Relaxed structures from a DFT study of these cases:
- an O vacancy near the interface of amorphous SiO2 on amorphous InGaZnO4 (model 2)
- an O vacancy with added H near the interface of amorphous SiO2 on amorphous InGaZnO4 (model 2)

They can include metastable forms and reference structures, such as a clean host or a free molecule. Learned potentials proposed many of the starting structures, and made any amorphous part.

A periodic cell (Ga20HIn20O149Si35Zn20, net moment 1 μB), relaxed in r2SCAN:
245
Lattice="11 0 0 0 11 0 0 0 26.7144" pbc="T T T"
O 6.995 1.437 0.136
In 8.414 5.792 0.104
O 3.516 9.037 0.145
In 10.998 9.011 0.062
Zn 9.034 1.131 0.228
O 7.258 3.943 0.522
Zn 10.727 3.495 0.613
O 6.71 6.909 0.742
O 6.796 9.483 0.913
Zn 5.91 0.186 1.011
O 9.749 10.515 0.991
Ga 2.545 10.503 1.103
Zn 2.662 7.547 1.244
O 9.727 7.763 1.269
Zn 2.355 2.532 1.728
O 3.957 6.231 1.701
O 4.231 0.02 1.796
O 9.54 2.38 1.781
O 1.438 9.157 1.813
O 1.02 4.049 2.014
O 9.074 5.302 2.1
O 1.621 0.83 2.152
In 8.49 9.191 2.26
Zn 10.698 6.53 2.364
Zn 10.554 0.7 2.45
In 7.889 3.413 2.57
In 5.722 6.648 2.597
O 3.544 3.311 2.958
O 1.479 6.814 2.952
In 2.836 5.223 3.191
O 6.596 1.959 3.326
O 7.47 7.617 3.467
Ga 4.552 10.232 3.465
O 8.928 10.78 3.536
O 6.741 5.044 3.646
Ga 1.607 8.569 3.642
O 3.51 8.733 3.725
In 0.053 3.572 3.792
Ga 8.487 5.952 3.843
O 6.35 10.151 3.777
Zn 4.819 2.368 4.007
Zn 1.901 0.786 4.252
O 0.149 1.598 4.258
Ga 7.353 0.637 4.408
O 9.13 4.03 4.393
O 4.435 6.235 4.438
O 10.057 6.716 4.433
O 3.841 0.609 4.473
O 0.898 9.979 4.639
O 1.544 4.604 5.08
Zn 6.886 8.655 5.136
Zn 10.071 0.039 5.155
Ga 5.736 5.125 5.335
Ga 3.7 7.694 5.46
O 8.612 1.293 5.647
O 4.579 3.605 5.611
O 1.766 7.751 5.574
O 5.01 8.989 5.981
Ga 2.765 3.568 6.119
In 0.256 6.273 6.107
O 8.32 9.53 6.133
O 6.15 0.953 6.214
O 6.652 6.73 6.167
O 2.364 1.752 6.309
In 9.011 3.193 6.394
O 7.05 4.224 6.412
In 4.275 0.07 6.492
Ga 1.082 9.428 6.494
O 10.952 10.91 6.951
O 9.575 5.236 7.102
O 3.928 6.656 7.052
Zn 6.104 2.69 7.223
Zn 7.803 0.355 7.277
Ga 7.775 5.788 7.324
O 2.673 9.894 7.272
Ga 0.873 1.419 7.416
O 10.858 2.939 7.416
Zn 5.531 7.715 7.494
O 10.906 8.318 7.593
Ga 9.085 8.848 7.62
O 2.762 4.063 7.886
O 7.992 2.24 8.134
O 1.032 6.052 8.264
Ga 2.928 5.885 8.354
O 8.391 7.328 8.385
O 4.422 0.633 8.577
Zn 10.944 4.447 8.611
Zn 3.293 2.443 8.838
O 8.302 10.104 8.809
O 5.375 3.118 8.963
O 1.629 1.337 9.11
O 7.158 5.295 9.068
O 5.375 8.695 9.063
In 3.539 9.726 9.161
Ga 0.608 7.7 9.34
O 2.495 7.816 9.62
Ga 8.56 2.692 9.802
O 4.097 5.766 9.82
Ga 5.617 4.693 9.884
Ga 8.691 6.142 9.865
O 9.452 4.36 10.15
Zn 9.686 10.655 10.075
O 9.946 1.536 10.158
In 6.937 9.025 10.33
In 5.319 1.425 10.357
O 0.103 9.317 10.419
Ga 0.683 1.988 10.523
O 10.439 6.772 10.549
O 3.661 2.618 10.815
O 1.054 3.802 10.842
O 3.396 10.562 11.049
O 7.322 2.176 11.116
Ga 3.663 7.117 11.135
O 7.909 7.231 11.154
O 5.976 10.693 11.33
Ga 2.768 3.922 11.632
O 8.56 9.876 11.587
O 5.918 4.815 11.711
In 1.528 10.088 11.749
Zn 10.656 4.795 11.817
O 5.293 7.91 11.876
O 0.86 1.079 12.106
In 9.69 8.187 12.094
O 2.972 5.691 12.238
O 2.68 8.252 12.332
In 7.478 0.452 12.557
Zn 6.928 3.463 12.628
In 6.731 6.476 12.739
In 4.372 9.703 12.751
H 0.1 6.107 12.934
Zn 1.457 7.013 13.206
O 2.642 3.399 13.407
O 0.295 8.909 13.408
O 6.145 1.988 13.548
O 8.11 4.795 13.489
O 10.389 3.588 13.56
O 8.993 0.813 13.827
In 0.954 2.146 13.85
O 8.388 7.544 13.768
O 2.41 10.471 13.789
O 5.664 10.583 14.145
In 3.498 5.068 14.24
O 5.313 6.186 14.362
Si 9.195 4.152 14.539
Si 1.134 9.825 14.517
Si 5.606 1.081 14.785
O 0.158 0.05 14.972
Si 9.518 0.043 15.113
O 2.199 6.512 15.082
O 4.123 1.522 15.263
Si 8.257 8.117 15.282
O 8.915 9.571 15.272
O 8.343 3.077 15.401
Si 5.347 7.208 15.649
O 6.668 8.095 15.638
O 4.085 8.227 15.583
O 1.615 2.507 15.712
O 9.857 5.095 15.709
O 1.499 8.937 15.808
O 6.603 1.241 16.069
Si 3.136 2.438 16.14
Si 2.582 7.772 16.056
O 3.882 3.995 16.153
O 9.2 0.833 16.478
Si 8.015 1.925 16.483
O 8.944 7.324 16.496
O 5.15 6.216 16.916
Si 9.409 5.89 17.059
Si 4.667 4.758 17.419
O 2.638 7.507 17.633
O 3.144 1.98 17.672
O 8.204 5.148 17.849
O 5.924 3.895 17.871
O 8.037 2.505 17.987
O 10.564 6.158 18.158
O 0.743 0.792 18.403
Si 7.419 3.895 18.506
O 3.647 4.875 18.638
Si 2.005 1.784 18.793
Si 2.604 7.927 19.198
O 1.386 3.2 19.262
O 9.864 9.781 19.251
O 3.015 9.467 19.449
Si 10.857 0.053 19.56
Si 10.87 6.558 19.709
O 1.137 7.552 19.734
O 2.887 1.093 19.967
O 3.647 7.053 20.049
O 7.406 3.928 20.115
Si 3.809 5.459 20.153
O 9.935 1.141 20.353
O 9.7 7.433 20.429
O 0.15 5.17 20.515
Si 2.568 10.611 20.522
Si 9.295 8.995 20.602
O 0.97 10.498 20.613
Si 1.266 3.997 20.668
O 5.274 5.242 20.716
O 2.675 4.724 21.028
O 7.704 9.051 20.963
Si 6.512 4.46 21.368
Si 9.398 0.595 21.793
O 0.987 2.869 21.789
O 9.832 9.984 21.829
O 7.775 0.542 21.881
O 3.203 10.488 21.971
O 5.891 3.241 22.227
Si 7.245 10.017 22.22
O 7.344 5.481 22.266
O 5.655 9.872 22.314
O 10.04 1.521 22.944
Si 4.408 10.611 23.019
Si 0.465 2.264 23.188
O 4.89 1.107 23.372
O 9.625 4.994 23.407
O 8.812 7.413 23.366
Si 8.266 5.886 23.532
Si 5.326 2.635 23.601
O 7.855 9.747 23.705
O 1.389 1.211 24.021
O 3.971 3.369 24.168
O 0.478 3.481 24.233
O 0.946 6.005 24.28
Si 8.873 8.673 24.386
O 3.889 9.918 24.371
Si 10.782 4.896 24.507
O 6.482 2.825 24.734
O 3.22 7.35 24.795
O 10.316 9.167 24.836
O 7.566 5.645 24.936
Si 2.066 6.371 25.391
Si 3.999 8.66 25.372
O 5.583 8.329 25.451
Si 1.219 1.258 25.653
Si 3.478 3.518 25.704
O 8.156 8.201 25.79
O 2.77 4.956 25.903
O 10.24 4.904 26.055
O 10.797 1.819 26.189
O 2.396 2.356 26.238
O 1.547 10.798 26.256
Si 6.388 2.903 26.358
O 1.311 7.139 26.596
Si 6.735 8.257 26.552
O 4.779 3.171 26.651

A periodic cell (Ga20HIn20O149Si35Zn20, charge +1), relaxed in r2SCAN:
245
Lattice="11 0 0 0 11 0 0 0 26.7144" pbc="T T T"
In 8.401 5.786 0.085
In 10.995 9.025 0.063
Zn 9.025 1.151 0.235
O 6.99 1.448 0.161
O 3.524 9.054 0.152
O 7.248 3.95 0.534
Zn 10.728 3.509 0.604
O 6.708 6.907 0.741
O 6.797 9.481 0.911
Zn 5.893 0.169 0.979
O 9.742 10.536 0.997
Ga 2.542 10.513 1.106
Zn 2.667 7.566 1.242
O 9.731 7.796 1.288
Zn 2.352 2.537 1.717
O 3.953 6.238 1.695
O 4.227 0.043 1.798
O 9.553 2.408 1.807
O 1.439 9.168 1.819
O 1.021 4.072 2.01
O 9.075 5.321 2.095
O 1.616 0.838 2.162
Zn 10.707 6.541 2.338
In 8.489 9.213 2.259
Zn 10.559 0.705 2.446
In 7.887 3.433 2.573
In 5.719 6.655 2.585
O 3.51 3.308 2.984
O 1.474 6.823 2.961
In 2.823 5.23 3.172
O 6.598 1.99 3.346
O 7.462 7.636 3.46
Ga 4.549 10.25 3.463
O 8.927 10.794 3.546
O 6.744 5.063 3.64
Ga 1.608 8.583 3.639
O 3.513 8.745 3.716
In 0.031 3.574 3.76
Ga 8.487 5.981 3.828
O 6.346 10.174 3.772
Zn 4.816 2.377 4
Zn 1.901 0.805 4.248
O 0.149 1.616 4.264
Ga 7.354 0.654 4.406
O 9.135 4.064 4.402
O 4.426 6.243 4.421
O 10.054 6.744 4.428
O 3.837 0.62 4.48
O 0.899 9.996 4.633
O 1.526 4.607 5.07
Zn 6.874 8.68 5.12
Zn 10.07 0.082 5.156
Ga 5.725 5.14 5.318
Ga 3.7 7.704 5.446
O 8.604 1.33 5.643
O 4.574 3.617 5.601
O 1.771 7.768 5.569
O 4.996 9.008 5.973
Ga 2.756 3.568 6.098
In 0.259 6.282 6.073
O 6.644 6.755 6.129
O 8.284 9.567 6.14
O 6.138 0.962 6.219
O 2.348 1.758 6.311
In 8.998 3.231 6.397
O 7.038 4.25 6.406
In 4.264 0.076 6.496
Ga 1.078 9.462 6.477
O 10.95 10.943 6.947
O 3.95 6.658 7.033
O 9.545 5.303 7.104
Zn 6.094 2.705 7.192
Zn 7.806 0.384 7.272
Ga 7.741 5.827 7.308
O 2.663 9.9 7.288
Ga 0.846 1.465 7.422
O 10.847 2.999 7.407
Zn 5.537 7.737 7.476
O 10.871 8.334 7.528
Ga 9.053 8.862 7.611
O 2.792 4.05 7.867
O 7.984 2.254 8.128
O 1.06 6.06 8.162
Ga 2.943 5.862 8.307
O 8.272 7.397 8.406
O 4.405 0.637 8.585
Zn 10.881 4.518 8.622
Zn 3.276 2.43 8.839
O 8.32 10.137 8.814
O 5.377 3.105 8.94
O 7.085 5.335 9.04
O 5.398 8.724 9.039
O 1.587 1.396 9.122
Ga 0.606 7.719 9.226
In 3.556 9.732 9.167
O 2.474 7.836 9.588
Ga 8.557 2.694 9.799
O 4.063 5.771 9.815
Ga 8.632 6.112 9.841
Ga 5.569 4.678 9.854
O 9.42 4.356 10.101
Zn 9.693 10.641 10.111
O 9.926 1.522 10.168
In 5.347 1.441 10.345
O 10.393 6.759 10.289
In 6.991 9.02 10.271
O 0.11 9.299 10.377
Ga 0.638 2.048 10.542
O 3.688 2.63 10.802
O 1.043 3.852 10.874
O 7.333 2.175 11.128
Ga 3.522 7.132 11.117
O 3.362 10.554 11.052
O 7.9 7.164 11.224
O 5.995 10.682 11.265
Ga 2.774 3.905 11.64
O 8.58 9.752 11.606
O 5.942 4.744 11.681
In 1.478 10.104 11.749
O 5.17 7.961 11.8
Zn 10.847 5.08 11.896
In 9.826 8.055 12.009
O 0.856 1.103 12.098
O 2.99 5.673 12.234
O 2.579 8.242 12.35
In 7.464 0.398 12.536
In 6.451 6.516 12.59
Zn 7.017 3.474 12.665
In 4.285 9.719 12.767
Zn 1.228 6.97 13.125
O 2.665 3.381 13.408
O 0.254 9.074 13.371
O 6.177 1.998 13.537
O 10.466 3.578 13.642
O 8.164 4.769 13.677
O 2.407 10.531 13.812
O 8.931 0.721 13.854
In 0.989 2.123 13.868
H 8.425 6.218 13.941
O 8.316 7.242 13.944
O 5.644 10.597 14.086
In 3.391 5.092 14.268
O 5.263 6.217 14.333
Si 1.119 9.88 14.521
Si 9.293 4.063 14.656
Si 5.598 1.093 14.756
O 0.126 0.081 15.022
O 2.092 6.525 15.057
Si 9.485 10.935 15.114
O 4.117 1.527 15.236
O 8.962 9.4 15.155
Si 8.194 8.036 15.417
O 8.502 2.949 15.512
Si 5.295 7.225 15.637
O 4.016 8.214 15.556
O 6.598 8.159 15.641
O 1.633 2.532 15.725
O 9.886 5.1 15.785
O 1.447 8.953 15.791
Si 2.507 7.77 16.039
O 6.569 1.228 16.054
Si 3.155 2.444 16.142
O 3.907 4.001 16.137
O 9.079 0.594 16.524
Si 8.007 1.798 16.534
O 8.796 7.238 16.651
O 5.162 6.216 16.891
Si 9.425 5.832 17.165
Si 4.705 4.748 17.406
O 2.589 7.509 17.614
O 3.168 1.987 17.673
O 5.973 3.89 17.832
O 7.991 2.359 18.042
O 8.311 4.995 17.966
O 10.597 6.198 18.203
O 0.753 0.814 18.406
Si 7.427 3.778 18.552
O 3.688 4.858 18.625
Si 2.025 1.796 18.797
Si 2.619 7.935 19.184
O 1.414 3.214 19.273
O 9.879 9.792 19.264
O 3.026 9.476 19.426
Si 10.871 0.068 19.565
Si 10.902 6.576 19.764
O 1.179 7.555 19.786
O 2.907 1.097 19.965
O 3.7 7.062 19.987
Si 3.845 5.47 20.131
O 7.369 3.806 20.154
O 9.951 1.156 20.36
O 0.171 5.176 20.548
O 9.733 7.454 20.473
Si 2.585 10.613 20.511
Si 9.317 9.015 20.624
O 0.988 10.507 20.608
Si 1.301 4.012 20.68
O 5.309 5.253 20.697
O 2.707 4.756 21.016
O 7.725 9.07 20.978
Si 6.503 4.432 21.381
Si 9.415 0.617 21.804
O 1.037 2.887 21.809
O 9.852 10.008 21.847
O 7.793 0.56 21.905
O 3.217 10.478 21.96
Si 7.261 10.033 22.234
O 5.835 3.256 22.257
O 7.368 5.45 22.251
O 5.671 9.89 22.327
O 10.061 1.551 22.946
Si 4.408 10.609 23.021
Si 0.489 2.282 23.197
O 4.867 1.106 23.4
O 9.636 4.99 23.411
O 8.807 7.405 23.367
Si 8.27 5.874 23.522
Si 5.294 2.635 23.627
O 7.864 9.748 23.72
O 1.398 1.22 24.04
O 3.941 3.368 24.201
O 0.496 3.491 24.254
O 0.947 6.018 24.293
Si 8.876 8.664 24.386
O 3.88 9.908 24.367
Si 10.789 4.903 24.512
O 6.455 2.825 24.756
O 3.224 7.344 24.823
O 10.319 9.157 24.84
O 7.559 5.629 24.922
Si 2.06 6.377 25.411
Si 4.001 8.662 25.377
O 5.586 8.336 25.453
Si 1.209 1.264 25.665
Si 3.461 3.525 25.734
O 8.163 8.183 25.795
O 2.749 4.959 25.941
O 10.238 4.917 26.06
O 10.786 1.827 26.202
O 2.381 2.359 26.274
O 1.531 10.803 26.27
Si 6.371 2.908 26.377
Si 6.739 8.254 26.548
O 1.303 7.149 26.614
O 4.764 3.177 26.683

A periodic cell (Ga20HIn20O149Si35Zn20, charge +3), relaxed in r2SCAN:
245
Lattice="11 0 0 0 11 0 0 0 26.7144" pbc="T T T"
O 3.471 9.069 0.035
In 8.331 5.801 0.051
Zn 9.012 1.134 0.21
O 6.982 1.452 0.18
Zn 10.743 3.513 0.516
O 7.203 3.945 0.542
O 6.567 6.882 0.707
Zn 5.846 0.148 0.887
O 6.721 9.452 0.887
O 9.707 10.516 0.988
Zn 2.699 7.569 1.097
Ga 2.522 10.466 1.071
O 9.681 7.794 1.219
Zn 2.41 2.459 1.675
O 3.839 6.232 1.738
O 9.611 2.416 1.849
O 1.491 9.056 1.809
O 4.218 10.968 1.78
O 1.073 4.019 1.931
O 9.044 5.322 2.038
O 1.622 0.775 2.157
In 8.422 9.186 2.215
Zn 10.666 6.582 2.262
Zn 10.564 0.601 2.428
In 7.865 3.412 2.53
In 5.626 6.65 2.593
O 3.502 3.229 3.018
In 2.748 5.144 3.137
O 1.303 6.715 3.231
O 6.634 1.972 3.391
O 7.353 7.628 3.397
Ga 4.578 10.186 3.437
In 10.952 3.377 3.542
O 6.716 5.032 3.612
Ga 1.698 8.528 3.612
O 8.936 10.707 3.553
Ga 8.406 5.995 3.717
O 3.587 8.648 3.746
O 6.36 10.133 3.829
Zn 4.838 2.322 4.011
Zn 1.938 0.752 4.249
O 0.16 1.503 4.268
O 9.178 4.056 4.335
O 9.838 6.93 4.338
Ga 7.383 0.613 4.417
O 3.877 0.547 4.485
O 4.412 6.141 4.497
O 1.003 9.898 4.653
O 1.526 4.479 4.982
Zn 6.938 8.63 5.144
Zn 10.1 10.938 5.14
Ga 5.785 5.071 5.324
In 0.303 6.192 5.534
Ga 3.751 7.594 5.536
O 8.664 1.235 5.654
O 4.636 3.551 5.665
O 1.84 7.662 5.689
Ga 2.786 3.52 6.049
O 5.051 8.886 6.038
O 6.724 6.717 6.127
O 6.217 0.898 6.242
O 8.368 9.452 6.224
O 2.366 1.727 6.288
In 9.069 3.152 6.3
O 7.159 4.211 6.397
Ga 1.191 9.413 6.503
In 4.37 10.963 6.47
O 9.771 5.267 6.856
O 0 10.875 6.911
Zn 6.174 2.657 7.208
Ga 7.963 5.822 7.168
O 3.971 6.597 7.223
Zn 7.891 0.296 7.291
O 2.763 9.864 7.339
Ga 0.857 1.417 7.373
O 10.799 2.909 7.482
Zn 5.627 7.623 7.55
O 0.072 8.36 7.656
Ga 9.238 8.802 7.673
O 2.628 4.013 7.83
O 8.034 2.222 8.144
Zn 10.955 4.582 8.393
Ga 2.901 5.748 8.41
O 8.707 7.174 8.394
O 4.527 0.631 8.56
Zn 3.292 2.34 8.735
O 5.351 3.116 8.925
O 6.935 5.529 8.857
O 1.097 6.057 8.874
O 8.459 10.051 8.867
O 1.616 1.295 9.052
O 5.58 8.729 9.052
In 3.75 9.765 9.203
Ga 0.882 7.857 9.28
Ga 8.645 2.67 9.796
Ga 5.611 4.69 9.793
O 2.703 7.984 9.788
Ga 8.399 6.043 9.867
O 3.892 5.477 10.024
O 9.43 4.482 10.083
Zn 9.814 10.636 10.148
O 10.016 1.549 10.283
In 5.361 1.44 10.363
In 7.08 9.074 10.382
Ga 0.802 2.009 10.52
O 0.128 9.112 10.463
O 3.55 2.466 10.743
O 1.179 3.758 11.041
O 7.343 2.235 11.088
O 3.517 10.594 11.123
O 8.095 7.254 11.181
Ga 3.651 7.182 11.286
Ga 3.03 4.166 11.361
O 6.104 10.729 11.372
O 6.134 4.921 11.537
O 8.672 9.899 11.654
In 1.614 9.981 11.732
Zn 10.734 4.787 11.812
O 5.372 7.889 11.83
O 1.105 1.01 12.016
O 10.919 6.615 12.247
O 2.802 5.826 12.308
In 9.692 8.251 12.423
In 7.64 0.568 12.54
O 2.838 8.381 12.542
Zn 6.761 3.5 12.651
In 6.785 6.509 12.794
In 4.535 9.694 12.789
O 3.804 3.524 12.993
In 2.608 1.79 13.193
Zn 1.442 7.142 13.293
O 0.411 9.181 13.413
O 6.209 1.928 13.534
O 8 4.81 13.522
O 10.359 3.849 13.682
O 9.099 0.909 13.84
O 8.292 7.582 13.905
O 2.497 10.735 13.881
H 0.156 3.532 14.159
In 3.511 5.144 14.23
O 5.615 10.595 14.269
O 5.335 6.301 14.381
Si 9.055 4.286 14.645
Si 1.191 10.052 14.6
Si 5.612 1.115 14.82
O 1.916 3.038 14.798
O 4.084 1.654 15.148
O 2.168 6.553 15.087
O 0.19 0.143 15.197
Si 9.569 0.143 15.157
O 8.933 9.651 15.189
O 8.289 3.116 15.427
Si 8.21 8.243 15.404
O 4.067 8.256 15.635
Si 5.349 7.278 15.715
O 9.694 5.239 15.787
O 6.63 8.226 15.76
O 1.57 9.028 15.774
Si 3.035 2.678 15.9
O 6.506 1.36 16.141
Si 2.562 7.81 16.087
O 3.898 4.097 16.155
O 9.084 0.853 16.514
Si 7.958 1.988 16.542
O 8.915 7.485 16.627
O 5.164 6.262 16.959
O 2.48 2.087 17.237
Si 9.301 6.016 17.175
Si 4.654 4.817 17.465
O 2.544 7.51 17.654
O 5.874 3.909 17.916
O 8.074 5.271 17.917
O 8.039 2.606 18.018
O 10.49 6.174 18.239
O 0.42 0.841 18.339
Si 1.694 1.827 18.615
Si 7.367 3.962 18.561
O 3.572 4.88 18.626
O 1.196 3.229 19.228
Si 2.524 7.925 19.232
O 9.747 9.763 19.291
O 2.943 9.46 19.462
Si 10.679 0.079 19.571
O 2.785 1.103 19.567
Si 10.8 6.567 19.795
O 1.063 7.565 19.792
O 3.565 7.03 20.067
O 7.362 3.945 20.162
Si 3.716 5.435 20.162
O 9.76 1.141 20.392
Si 2.493 10.726 20.376
O 9.624 7.428 20.508
O 0.065 5.175 20.593
O 0.898 10.625 20.554
Si 1.158 3.975 20.668
O 5.176 5.189 20.723
Si 9.205 8.985 20.651
O 2.586 4.669 21.007
O 7.614 9.032 20.993
Si 6.426 4.448 21.391
Si 9.282 0.582 21.844
O 0.909 2.816 21.77
O 3.176 10.822 21.815
O 9.754 9.981 21.867
O 7.663 0.521 21.957
O 5.845 3.203 22.245
Si 7.119 9.992 22.23
O 7.225 5.501 22.28
O 5.526 9.861 22.254
Si 4.305 10.653 22.936
O 9.954 1.503 22.985
Si 0.39 2.233 23.177
O 9.529 4.95 23.389
O 8.773 7.379 23.383
O 4.884 1.057 23.49
Si 8.184 5.866 23.519
Si 5.296 2.604 23.621
O 7.699 9.68 23.723
O 1.322 1.184 24.021
O 3.931 3.341 24.175
O 0.416 3.458 24.223
O 3.693 9.833 24.186
O 0.872 5.984 24.26
Si 8.771 8.653 24.375
Si 10.704 4.872 24.465
O 6.445 2.824 24.76
O 3.171 7.282 24.796
O 10.196 9.211 24.822
O 7.471 5.617 24.921
Si 3.924 8.652 25.249
Si 1.997 6.319 25.368
O 5.518 8.381 25.378
Si 1.159 1.224 25.639
Si 3.427 3.482 25.697
O 8.081 8.143 25.794
O 2.685 4.904 25.91
O 10.17 4.905 26.024
O 10.749 1.807 26.198
O 2.36 2.294 26.244
O 1.447 10.761 26.273
Si 6.338 2.902 26.371
Si 6.636 8.231 26.509
O 1.256 7.1 26.593
O 4.721 3.144 26.674
In 10.945 9.011 26.709

A periodic cell (Ga20HIn20O149Si35Zn20, charge +3), relaxed in r2SCAN:
245
Lattice="11 0 0 0 11 0 0 0 26.7144" pbc="T T T"
In 8.357 5.741 0.002
O 3.535 9.038 0.104
Zn 9.035 1.132 0.187
O 7.006 1.412 0.172
Zn 10.785 3.495 0.487
O 7.254 3.902 0.503
O 6.666 6.854 0.713
Zn 5.873 0.109 0.897
O 6.771 9.427 0.879
O 9.73 10.527 0.977
Zn 2.686 7.559 1.13
Ga 2.555 10.466 1.065
O 9.728 7.82 1.231
Zn 2.446 2.482 1.634
O 3.884 6.24 1.705
O 9.644 2.425 1.833
O 1.484 9.081 1.796
O 4.234 10.993 1.783
O 1.104 4.043 1.892
O 9.075 5.326 2.009
O 1.633 0.801 2.117
Zn 10.717 6.549 2.193
In 8.468 9.197 2.226
Zn 10.578 0.625 2.408
In 7.902 3.428 2.523
In 5.664 6.672 2.566
O 3.538 3.256 2.97
In 2.801 5.168 3.126
O 1.342 6.728 3.178
O 6.65 2.009 3.377
O 7.375 7.661 3.401
In 10.994 3.409 3.509
Ga 4.577 10.222 3.454
O 8.956 10.744 3.547
O 6.751 5.062 3.587
Ga 1.645 8.55 3.606
Ga 8.438 6.029 3.682
O 3.539 8.708 3.747
O 6.368 10.17 3.797
Zn 4.855 2.369 3.997
Zn 1.948 0.748 4.164
O 0.217 1.556 4.275
O 9.229 4.079 4.321
O 9.868 6.955 4.31
Ga 7.389 0.646 4.401
O 4.437 6.208 4.447
O 3.859 0.606 4.463
O 0.967 9.939 4.631
O 1.56 4.503 4.964
Zn 10.132 0.019 5.13
Zn 6.918 8.672 5.139
Ga 5.803 5.132 5.295
In 0.298 6.18 5.516
Ga 3.732 7.675 5.478
O 8.671 1.268 5.637
O 4.645 3.628 5.638
O 1.776 7.712 5.665
O 5.042 8.966 6.005
Ga 2.815 3.6 6.081
O 6.714 6.745 6.128
O 6.206 0.944 6.204
In 9.118 3.173 6.295
O 7.196 4.233 6.331
O 8.334 9.491 6.253
O 2.492 1.801 6.42
In 4.326 0.084 6.472
Ga 1.159 9.449 6.499
O 9.795 5.272 6.863
O 0.035 10.954 6.9
O 3.92 6.679 7.111
Zn 6.19 2.711 7.162
Ga 7.95 5.815 7.155
Zn 7.871 0.319 7.269
O 2.741 9.934 7.293
Ga 0.939 1.441 7.416
O 10.842 2.913 7.506
Zn 5.58 7.661 7.511
Ga 9.178 8.804 7.699
O 2.574 4.165 7.836
O 0.033 8.488 7.752
O 8.02 2.233 8.097
Zn 0.097 4.588 8.364
Ga 2.888 5.922 8.39
O 8.678 7.155 8.385
O 4.519 0.677 8.577
Zn 3.299 2.525 8.782
O 5.327 3.146 8.842
O 6.895 5.457 8.823
O 1.071 6.143 8.898
O 8.4 10.032 8.908
O 1.684 1.356 9.133
O 5.504 8.705 9.056
In 3.719 9.827 9.159
Ga 0.836 7.931 9.34
O 2.651 8.088 9.713
Ga 8.576 2.671 9.762
Ga 5.498 4.694 9.802
Ga 8.32 5.993 9.829
O 4.02 5.809 9.863
O 9.317 4.445 10.132
O 9.945 1.521 10.184
Zn 9.705 10.633 10.223
In 5.307 1.489 10.375
In 6.995 9.067 10.381
Ga 0.684 2.013 10.501
O 0.088 9.137 10.655
O 3.749 2.849 10.767
O 1.002 3.785 10.911
O 7.315 2.2 11.078
O 8.026 7.219 11.135
O 3.499 10.701 11.081
Ga 3.703 7.194 11.162
O 6.039 10.74 11.323
O 6.079 4.897 11.549
Ga 2.713 4.018 11.647
O 8.59 9.861 11.711
In 1.646 10.164 11.747
Zn 10.503 4.702 11.825
O 5.357 7.952 11.862
O 0.843 1.072 12.086
O 10.908 6.541 12.204
O 2.998 5.78 12.287
In 9.637 8.144 12.257
O 2.74 8.374 12.381
In 7.487 0.512 12.599
Zn 6.909 3.502 12.582
In 6.722 6.487 12.77
In 4.46 9.749 12.752
Zn 1.522 7.016 13.125
O 2.586 3.487 13.409
O 6.112 2.036 13.507
O 10.344 3.64 13.55
O 8.072 4.834 13.466
O 9.046 0.875 13.809
In 0.905 2.21 13.81
O 8.247 7.602 13.831
O 2.317 10.506 13.798
O 0.243 8.745 13.95
O 5.689 10.643 14.149
In 3.426 5.124 14.336
O 5.285 6.229 14.373
Si 9.148 4.201 14.538
H 10.812 8.239 14.662
Si 5.568 1.157 14.776
Si 1.196 9.953 14.766
O 0.119 0.108 15.068
Si 9.472 0.109 15.14
O 2.129 6.644 15.087
O 4.06 1.554 15.196
O 8.843 9.635 15.226
O 8.305 3.103 15.359
Si 8.181 8.183 15.355
O 4.087 8.253 15.623
O 1.558 2.515 15.671
O 9.806 5.154 15.685
Si 5.321 7.207 15.706
O 6.637 8.098 15.798
O 6.536 1.344 16.064
Si 3.072 2.434 16.125
Si 2.6 7.822 16.148
O 1.64 9.128 16.053
O 3.812 3.994 16.167
O 9.106 0.868 16.494
Si 7.961 2 16.491
O 9.047 7.42 16.465
O 5.068 6.189 16.925
Si 9.374 5.94 17.056
Si 4.596 4.738 17.46
O 3.071 1.927 17.631
O 2.644 7.433 17.687
O 8.089 5.256 17.765
O 5.872 3.893 17.876
O 8.042 2.613 17.966
O 10.519 6.122 18.164
O 0.678 0.75 18.385
Si 7.377 3.981 18.486
O 3.572 4.844 18.665
Si 1.942 1.74 18.776
O 1.336 3.163 19.235
O 9.817 9.733 19.24
Si 2.568 7.88 19.257
O 2.979 9.419 19.479
Si 10.799 0.013 19.555
Si 10.822 6.516 19.726
O 1.085 7.513 19.744
O 2.841 1.054 19.933
O 7.412 4.007 20.085
O 3.588 6.999 20.123
Si 3.739 5.404 20.195
O 9.871 1.095 20.346
O 9.644 7.385 20.427
O 0.093 5.119 20.51
Si 2.515 10.586 20.52
Si 9.242 8.95 20.591
O 0.918 10.471 20.606
Si 1.204 3.94 20.652
O 5.208 5.164 20.726
O 7.649 9.002 20.939
O 2.607 4.654 21.052
Si 6.5 4.465 21.353
Si 9.338 0.546 21.787
O 0.916 2.797 21.756
O 9.773 9.935 21.825
O 7.717 0.494 21.881
O 3.133 10.505 21.98
O 5.966 3.217 22.229
O 7.304 5.537 22.214
Si 7.18 9.967 22.188
O 5.587 9.831 22.26
O 9.984 1.461 22.95
Si 4.373 10.598 22.981
Si 0.409 2.208 23.16
O 4.891 1.081 23.345
O 9.583 4.948 23.352
O 8.849 7.38 23.361
Si 8.244 5.874 23.475
Si 5.353 2.599 23.57
O 7.758 9.674 23.688
O 1.352 1.166 23.999
O 3.998 3.348 24.14
O 0.438 3.435 24.205
O 0.918 5.971 24.248
O 3.874 9.907 24.35
Si 10.749 4.861 24.438
Si 8.832 8.656 24.352
O 6.486 2.755 24.738
O 3.176 7.329 24.794
O 10.249 9.227 24.809
O 7.509 5.605 24.863
Si 3.991 8.636 25.317
Si 2.033 6.323 25.362
O 5.564 8.276 25.412
Si 1.205 1.213 25.617
Si 3.479 3.483 25.658
O 8.144 8.132 25.769
O 2.748 4.911 25.876
O 10.206 4.889 25.995
O 10.792 1.787 26.185
O 2.4 2.302 26.204
O 1.509 10.753 26.25
Si 6.373 2.858 26.347
Si 6.714 8.199 26.511
O 4.763 3.132 26.643
O 1.275 7.077 26.595
In 10.97 9.023 26.706
